Relaxed structures: amorphous Bi28Ti7Te65 oxide

A learned potential made each cell by melting and quenching, and DFT then relaxed it at 0 K.

A cell of the glass, with its volume free (Bi10O65Te23Ti2), relaxed in r2SCAN+rVV10:
100
Lattice="11.758 0 0 0 11.758 0 0 0 11.758" pbc="T T T"
O 9.408 0.529 0.196
Te 1.227 7.282 0.245
O 2.925 11.432 0.179
O 11.172 8.107 0.331
O 2.103 8.95 0.503
O 6.177 3.537 0.633
O 10.44 2.859 0.785
Te 10.656 4.723 0.818
O 6.747 9.411 1.167
Ti 1.451 10.862 1.239
O 0.366 0.787 1.518
O 8.935 4.955 1.492
Te 5.046 5.91 1.621
Bi 10.311 9.266 2.036
Bi 7.806 2.699 2.101
O 3.521 6.947 2.107
O 4.55 9.423 2.421
O 6.407 6.914 2.467
O 0.644 9.838 2.558
O 2.361 0.072 2.732
O 10.985 7.2 2.913
O 8.469 8.239 2.865
Te 6.705 9.015 3.003
Te 1.775 1.842 3.134
O 7.097 4.396 3.207
O 7.627 10.909 3.239
Te 3.176 8.496 3.324
O 9.445 2.252 3.609
Bi 8.517 6.007 3.602
O 11.145 4.533 3.701
O 6.446 2.006 3.762
O 10.291 10.975 3.906
Bi 4.915 0.506 4.058
O 3.314 2.073 4.203
O 1.666 6.701 4.16
O 4.677 4.94 4.442
O 0.623 1.279 4.51
Te 11.652 6.579 4.576
O 4.234 7.666 4.704
Bi 0.577 10.732 4.693
O 3.506 10.173 4.818
Te 8.63 11.339 4.824
Te 10.376 3.229 4.899
Bi 6.444 3.737 5.198
O 6.963 6.343 5.181
O 11.207 8.619 5.224
O 8.908 4.311 5.367
O 8.614 9.645 5.649
O 6.212 11.215 5.703
Te 3.747 5.873 5.778
O 4.936 1.578 6.086
Te 4.192 9.436 6.418
O 9.215 7.125 6.479
O 1.083 4.12 6.607
O 11.313 10.845 6.686
O 2.549 8.648 6.828
O 4.241 4.1 6.938
Te 7.147 7.069 6.882
Te 10.19 8.768 6.869
O 5.057 6.609 6.98
O 9.833 1.191 7.159
Te 3.229 2.551 7.172
O 7.288 1.875 7.346
O 3.883 11.135 7.275
Te 5.711 0.357 7.394
O 11.749 7.788 7.671
Te 11.611 0.725 7.753
O 7.373 5.431 7.786
Te 0.763 4.278 8.421
O 2.423 6.211 8.355
Ti 1.626 8.21 8.444
O 4.42 1.761 8.498
Te 8.571 1.605 8.704
O 11.449 2.713 8.68
O 2.411 3.344 8.863
O 8.23 11.533 9.035
O 1.36 9.81 9.099
Te 8.893 5.238 9.179
O 10.972 0.016 9.343
O 8.697 7.078 9.512
Te 3.844 6.21 9.594
O 3.71 8.118 9.568
O 4.834 11.127 10.132
O 6.959 1.775 10.217
O 0.862 7.49 10.178
Bi 11.083 9.441 10.155
Te 3.429 0.594 10.338
O 7.609 4.542 10.331
O 6.569 9.063 10.35
Te 5.831 3.226 10.602
O 10.323 5.132 10.774
Bi 7.57 11.074 11.104
O 2.843 5.959 11.177
O 4.402 1.901 11.308
Bi 4.588 9.2 11.378
O 9.051 9.529 11.369
Bi 7.781 7.72 11.483
Te 11.139 1.104 11.639
O 5.403 6.847 11.746
O 0.024 10.826 11.693

A cell of the glass, with its volume free (Bi10O67Te23Ti3), relaxed in r2SCAN+rVV10:
103
Lattice="11.7248 0 0 0 11.7248 0 0 0 11.7248" pbc="T T T"
Te 6.345 0.985 0.103
O 1.754 8.139 0.057
O 10.993 1.488 0.189
O 1.85 2.696 0.371
O 0.043 10.605 0.366
O 9.483 9.478 0.462
O 1.318 5.523 0.716
Ti 10.213 11.695 0.726
O 7.078 2.546 0.915
O 4.031 4.367 0.851
O 3.973 7.253 0.94
Te 11.192 5.286 1.036
O 3.431 10.43 1.112
O 8.604 4.82 1.341
Te 1.995 11.607 1.542
Bi 5.515 9.625 1.555
O 6.027 0.059 1.707
Te 5.201 5.885 1.726
O 11.566 8.264 1.748
O 8.861 0.358 2.045
Bi 2.121 8.147 2.287
Te 7.875 3.525 2.44
Bi 2.462 3.993 2.391
O 11.419 0.385 2.532
O 6.192 4.258 2.747
O 2.703 1.127 2.787
O 7.494 9.641 2.852
O 1.56 10.285 2.917
O 3.913 5.538 3.06
O 5.882 7.252 3.14
O 1.128 6.33 3.214
Bi 9.503 8.352 3.286
Te 10.849 1.828 3.552
O 4.55 9.608 3.631
Te 8.133 11.324 3.64
O 3.944 2.96 3.873
Te 4.405 1.097 4.003
O 9.647 10.281 4.086
O 11.567 8.447 4.51
O 8.115 4.682 4.632
O 10.5 6.008 4.565
O 9.568 1.113 4.725
O 0.613 1.79 4.717
O 0.792 4.41 4.713
Te 5.351 8.292 4.701
O 6.09 1.88 4.797
Te 0.954 10.054 4.941
Te 0.628 6.445 5.007
Bi 5.364 4.225 5.072
O 3.721 7.459 5.138
O 8.358 7.534 5.118
O 3.466 0.916 5.623
Te 8.972 5.881 5.763
O 3.401 4.841 5.981
Te 0.994 3.184 6.14
O 7.253 10.733 6.095
O 10.89 3.132 6.64
O 5.584 6.342 6.732
Bi 6.904 1.382 6.861
O 5.461 3.076 7.05
Te 3.713 6.409 7.009
O 9.555 9.521 7.046
O 10.913 7.098 7.135
O 1.035 4.986 7.264
O 0.573 9.722 7.263
O 0.611 0.873 7.406
Te 7.639 9.475 7.402
Bi 10.193 1.257 7.587
Bi 3.705 1.723 7.587
O 4.385 9.08 7.56
O 5.369 0.541 8.013
O 2.843 11.359 7.996
Te 10.906 8.67 8.138
O 8.239 2.498 8.573
Te 6.146 4.91 8.703
O 4.234 5.162 8.675
Te 1.06 11.297 8.716
O 7.836 10.724 8.79
Te 0.23 5.135 8.962
Te 3.878 9.845 9.139
O 10.98 11.056 9.145
O 10.67 2.509 9.389
O 1.248 6.67 9.474
O 1.353 3.78 9.645
O 1.863 9.819 9.636
O 8.813 4.928 9.756
O 6.375 6.453 9.791
O 8.769 8.335 9.777
O 3.768 7.996 9.869
O 1.421 0.921 10.012
Te 9 3.076 10.209
O 5.924 3.702 10.181
Ti 8.299 10.065 10.596
Bi 3.789 3.291 10.743
Ti 0.551 2.382 10.915
Te 2.763 6.789 10.913
Bi 8.144 6.65 10.996
O 8.946 0.026 11.081
O 6.709 9.941 11.274
O 11.022 3.992 11.398
O 10.488 6.605 11.604
O 4.548 1.524 11.722
Te 11.271 8.791 11.675

A cell of the glass, with its volume free (Bi10O65Te23Ti2), relaxed in r2SCAN+rVV10:
100
Lattice="11.7224 0 0 0 11.7224 0 0 0 11.7224" pbc="T T T"
O 8.423 4.715 0.164
Te 1.304 0.872 0.404
O 5.663 5.319 0.373
O 9.404 9.993 0.359
Te 10.961 3.98 0.724
O 0.012 11.043 0.828
O 2.824 11.535 0.835
O 5.213 10.177 0.938
O 1.115 3.91 1.05
Bi 5.616 8.018 1.348
O 6.316 2.806 1.477
O 7.644 0.222 1.599
O 1.879 8.71 1.58
Te 5.878 1.001 1.778
O 3.17 6.311 1.992
Ti 8.787 10.133 2.056
O 9.324 6.407 2.172
O 7.366 9.104 2.2
Te 9.103 1.574 2.729
O 3.107 2.564 2.714
Bi 4.421 4.563 2.824
O 10.112 9.029 2.816
O 0.591 1.12 2.9
Te 2.528 7.732 3.043
O 4.287 8.458 3.189
O 9.655 11.547 3.192
O 6.142 6.085 3.299
O 0.14 6.815 3.268
Te 1.446 2.667 3.545
Te 10.106 7.296 3.623
O 7.591 1.802 3.749
Bi 0.279 10.742 3.666
O 10.235 2.558 4.029
Te 7.351 4.935 4.212
O 2.399 11.013 4.308
Te 5.435 10.219 4.504
O 5.881 3.804 4.59
O 3.32 5.183 4.683
O 4.506 1.031 5.097
O 1.854 1.927 5.249
O 10.847 4.945 5.245
O 6.323 8.738 5.222
O 11.672 8.767 5.297
O 6.837 11.257 5.298
Bi 0.941 6.419 5.718
O 11.415 11.389 5.67
Te 2.961 0.215 5.835
Te 10.557 3.202 5.825
O 7.242 5.874 5.835
Bi 6.571 1.686 5.887
Bi 5.146 6.864 5.988
O 9.213 9.614 6.142
O 4.286 10.289 6.05
O 8.729 3.382 6.221
Te 3.383 3.977 6.375
O 2.89 7.646 6.606
Te 11.035 9.847 6.723
O 1.652 4.597 6.81
Bi 7.423 10.01 7.2
O 4.392 5.222 7.35
O 11.356 6.978 7.364
O 7.781 0.504 7.518
O 1.55 9.986 7.467
O 5.554 2.473 7.821
Bi 8.437 4.941 8.004
O 5.985 7.503 7.995
Te 2.904 8.876 8.033
O 2.816 2.437 8.09
O 10.747 4.392 8.286
O 10.398 1.251 8.461
Ti 8.671 1.391 8.858
Te 11.415 6.046 9.015
Te 4.318 2.045 9.139
Bi 0.409 2.376 9.145
O 8.227 3.129 9.075
O 2.04 7.641 9.232
O 8.517 9.816 9.225
O 9.594 6.494 9.405
O 6.829 5.378 9.65
Te 5.502 6.767 9.69
O 5.794 10.666 9.708
O 1.569 4.456 10.001
O 4.382 3.743 10.053
O 0.926 0.49 10.298
O 8.155 0.532 10.416
Te 7.473 10.473 10.63
O 6.562 7.875 10.772
O 1.452 9.675 10.787
O 10.954 2.769 11.018
Te 11.184 10.078 10.98
O 2.654 2.214 11.136
Te 4.2 10.833 11.213
Te 6.762 4.027 11.31
Te 1.949 7.927 11.322
O 3.788 8.487 11.29
Te 2.752 4.092 11.353
O 11.205 8.211 11.39
O 11.004 5.624 11.564
O 5.291 0.792 11.681
Bi 9.223 6.901 11.679

A cell of the glass, with its volume free (Bi10O67Te23Ti3), relaxed in r2SCAN+rVV10:
103
Lattice="11.9252 0 0 0 11.9252 0 0 0 11.9252" pbc="T T T"
O 1.762 4.875 0.092
O 8.802 6.032 0.084
O 5.877 6.553 0.141
Te 7.263 2.78 0.324
Bi 11.359 4.637 0.386
O 4.319 1.719 0.814
Te 5.371 8.218 0.765
Bi 8.929 10.006 0.929
O 0.532 9.361 1.013
O 0.042 6.762 1.2
O 7.097 8.803 1.233
Te 10.615 1.206 1.272
Te 4.149 11.829 1.317
O 0.074 2.45 1.434
Te 2.214 6.092 1.485
O 7.406 4.197 1.795
O 11.356 11.526 1.826
Te 8.304 5.887 1.906
O 3.69 4.934 2.073
Bi 2.596 2.619 2.27
O 2.646 0.333 2.402
O 9.932 5.136 2.418
O 9.656 8.464 2.477
O 1.117 5.105 2.687
O 4.95 7.27 2.799
O 5.464 0.252 2.867
Bi 0.959 10.249 2.945
Te 5.124 5.488 3.445
O 4.411 2.818 3.524
O 1.351 8.014 3.469
Bi 11.631 6.622 3.6
O 8.918 11.174 3.56
Ti 9.487 9.205 4.063
O 10.892 1.394 4.202
O 1.57 2.564 4.323
Te 5.364 1.428 4.379
O 11.186 9.815 4.398
Te 9.075 0.839 4.529
Te 5.479 9.666 4.465
Te 11.786 3.181 4.634
O 7.014 6.291 4.584
O 7.604 9.205 4.762
O 3.519 9.993 4.821
O 3.986 5.579 4.913
O 3.609 0.902 4.991
O 9.459 7.647 5.113
O 1.089 5.906 5.29
Te 2.278 7.367 5.506
O 1.399 11.317 5.539
O 5.724 11.252 5.461
Te 7.571 7.537 5.84
O 5.555 8.445 5.92
Te 3.169 11.384 6.144
O 9.597 11.859 6.107
O 5.1 2.842 6.361
O 11.734 3.027 6.45
O 0.858 8.327 6.406
O 7.636 1.668 6.614
Bi 11.705 10.188 6.618
Bi 3.168 3.982 6.675
Te 7.931 11.179 7.173
O 2.783 6.666 7.301
O 9.032 9.568 7.327
O 2.505 1.862 7.415
Te 6.431 2.602 7.718
O 0.619 11.806 8.219
Te 0.907 1.801 8.411
O 5.755 1.062 8.53
O 4.482 4.356 8.457
O 2.302 9.117 8.567
O 6.517 10.33 8.745
O 1.877 4.269 8.829
Te 1.64 7.375 8.842
O 6.509 7.561 8.82
O 8.567 11.901 8.766
Te 5.246 8.89 8.934
O 11.263 9.219 8.924
O 9.363 7.101 8.979
Te 10.696 5.373 9.104
O 3.377 11.393 9.15
O 8.978 4.543 9.302
Te 9.459 8.964 9.332
Bi 9.66 2.171 9.915
O 3.17 6.561 9.86
Te 3.324 4.635 9.95
Bi 1.473 10.631 10.003
O 1.696 1.471 10.089
O 11.294 3.779 10.124
Ti 6.955 11.802 10.088
Te 3.793 0.941 10.259
Bi 7.345 5.876 10.353
O 7.598 1.608 10.589
O 11.259 6.287 10.672
O 1.33 8.186 10.736
O 5.149 9.018 10.828
O 5.368 11.915 11.003
O 6.441 3.96 11.064
O 7.825 10.767 11.173
O 10.693 0.824 11.337
O 10.089 8.832 11.427
O 2.864 11.817 11.635
O 9.134 3.129 11.869
Ti 11.822 8.113 11.869

A cell of the glass, with its volume free (Bi10O65Te23Ti2), relaxed in r2SCAN+rVV10:
100
Lattice="11.7414 0 0 0 11.7414 0 0 0 11.7414" pbc="T T T"
Te 0.64 4.508 0.073
O 1.173 6.33 0.059
O 4.432 0.057 0.338
O 10.519 4.606 0.411
Te 8.935 7.485 0.532
Te 2.902 10.508 0.489
O 1.672 8.699 0.617
O 9.239 1.942 0.864
O 10.643 8.251 0.855
O 5.99 7.003 0.965
O 0.326 0.548 1.069
O 5.534 2.198 1.129
Bi 5.904 4.428 1.223
O 4.118 9.254 1.214
Bi 2.949 7.162 1.439
O 3.52 4.597 1.616
O 2.605 2.091 1.99
O 0.776 4.805 2.109
O 8.507 7.71 2.467
O 2.67 11.247 2.555
Te 1.223 0.753 2.674
O 7.669 3.437 2.951
Te 11.545 6.266 2.984
O 1.283 7.386 2.991
Bi 9.067 1.747 3.118
O 6.718 5.776 3.119
Te 2.801 3.798 3.168
Te 10.2 9.994 3.389
O 0.241 10.65 3.444
Bi 4.812 0.973 3.511
Te 6.861 7.751 3.486
O 6.983 0.149 3.568
O 10.858 2.739 3.64
O 4.532 3.192 3.77
O 3.274 5.663 4.111
O 7.885 9.407 4.212
O 10.664 8.476 4.389
Te 7.514 4.606 4.46
O 9.283 5.23 4.49
O 0.238 5.563 4.681
O 9.643 11.24 4.732
O 7.46 7.025 5.133
O 5.432 10.192 5.198
Te 7.237 10.931 5.164
O 3.331 0.63 5.279
O 8.535 2.652 5.371
Te 2.464 6.87 5.364
Bi 10.911 3.734 5.509
O 5.765 1.354 5.599
O 4.285 7.423 5.615
Bi 1.39 11.019 5.683
O 2.65 9.38 5.92
Bi 9.559 7.269 6.031
O 1.002 2.564 6.108
Bi 4.648 4.623 6.359
Ti 4.56 9.119 6.504
O 2.631 5.568 6.77
Te 4.328 1.089 6.86
O 3.659 2.861 7.041
O 11.553 10.132 7.093
Te 8.101 2.356 7.236
O 8.945 9.167 7.194
O 6.218 8.549 7.287
O 10.965 1.148 7.416
O 6.542 3.425 7.429
Te 9.989 11.076 7.442
O 2.011 0.495 7.644
O 11.068 6.148 7.553
O 9.266 3.667 7.815
O 4.121 10.355 7.813
Te 0.883 1.984 7.905
O 8.285 6.772 7.984
O 3.502 8.01 8.189
O 4.782 5.377 8.354
Te 7.61 8.467 8.516
O 7.008 11.334 8.59
Te 2.534 9.58 8.775
Te 10.322 5.707 9.185
Bi 2.855 6.207 9.188
Bi 6.505 4.757 9.439
O 9.912 10.923 9.352
O 1.428 7.973 9.643
O 0.219 4.829 9.816
O 5.419 1.389 10.006
O 8.078 1.814 9.978
O 6.502 6.994 9.958
O 0.231 1.088 10.093
O 10.535 7.319 10.187
Te 6.99 0.268 10.277
O 3.522 9.859 10.361
O 0.318 10.069 10.712
O 5.058 3.978 10.908
O 3.944 7.022 11.011
Te 10.957 11.576 10.964
Ti 0.346 8.229 11.141
Te 9.282 3.121 11.184
Te 5.559 8.089 11.251
Te 4.285 1.939 11.49
O 7.843 4.229 11.6
O 8.008 8.939 11.656

A cell of the glass, with its volume free (Bi10O67Te23Ti3), relaxed in r2SCAN+rVV10:
103
Lattice="11.9716 0 0 0 11.9716 0 0 0 11.9716" pbc="T T T"
O 10.279 2.324 0.213
Bi 5.116 2.826 0.166
Bi 0.057 7.259 0.166
O 11.39 9.504 0.652
O 2.066 8.207 0.772
O 7.048 3.833 0.945
O 1.585 11.32 1.109
O 2.986 4.859 1.169
Te 6.218 11.878 1.195
O 9.905 7.183 1.361
Bi 9.479 9.296 1.628
O 4.506 8.711 1.695
O 9.748 4.3 1.82
O 4.951 1.134 1.851
O 0.522 6.049 1.919
O 7.729 0.553 2.185
Bi 2.495 0.984 2.152
Te 2.754 8.72 2.448
O 10.197 11.512 2.4
O 1.228 3.467 2.599
Te 7.879 3.662 2.608
Ti 1.939 5.25 2.72
O 7.851 5.525 3.058
O 5.64 10.919 3.069
Bi 9.951 6.115 3.196
O 2.711 6.987 3.214
O 0.403 1.052 3.279
Te 5.887 9.105 3.296
O 10.97 8.982 3.422
Te 11.879 10.635 3.534
O 6.059 3.77 3.627
Te 5.213 5.466 3.585
Te 8.959 0.127 3.701
O 2.858 11.559 3.81
O 3.562 4.601 3.903
O 8.288 10.384 3.998
Te 0.279 2.723 4.095
O 4.287 8.773 4.244
O 8.639 7.657 4.512
O 1.076 5.3 4.645
O 10.664 11.359 4.899
O 1.948 2.484 4.953
O 9.293 3.872 4.969
O 5.523 6.013 5.348
O 6.467 9.239 5.293
O 0.93 10.264 5.251
Te 1.122 7.031 5.461
Te 3.005 10.915 5.54
Te 8.336 8.975 5.739
O 4.608 0.109 5.861
O 11.525 1.661 6.135
Bi 2.846 4.007 6.135
Te 7.937 3.845 6.208
O 2.703 6.759 6.361
Bi 4.951 7.868 6.581
O 2.048 0.09 6.757
O 11.89 6.283 6.81
O 4.491 2.664 6.936
Bi 11.897 11.537 6.855
O 8.557 5.47 7.092
O 7.298 7.827 7.065
O 8.747 2.603 7.374
Te 4.711 0.916 7.58
Te 11.438 2.929 7.598
O 0.53 8.817 7.624
O 6.568 0.941 7.719
O 1.287 3.386 7.661
O 5.66 6.364 8.12
O 9.851 7.872 8.121
O 5.083 9.867 8.135
Te 7.565 6.455 8.434
Te 11.602 7.386 8.404
O 11.596 1.395 8.7
O 6.878 4.381 8.808
O 7.76 10.089 8.984
Te 4.923 4.467 9.102
O 3.059 7.732 9.218
Bi 7.665 2.122 9.283
Te 2.481 9.562 9.278
O 9.176 0.439 9.801
Te 5.895 10.04 9.816
O 5.27 2.702 9.857
O 9.914 3.06 9.863
Te 9.362 10.512 9.969
Te 2.292 1.448 10.16
O 1.695 11.57 10.245
O 6.031 8.246 10.318
O 2.808 3.63 10.447
O 0.997 9.189 10.462
Ti 10.844 1.483 10.601
O 5.064 5.371 10.722
O 3.783 9.775 10.671
O 0.68 1.987 11.01
O 1.797 6.096 11.031
O 11.132 11.663 11.144
Bi 4.003 7.381 11.179
O 11.223 5.054 11.357
O 8.579 10.194 11.616
O 6.511 1.204 11.729
Te 9.673 4.086 11.701
Ti 0.613 10.677 11.701
O 3.268 1.321 11.761
Te 1.666 4.377 11.754
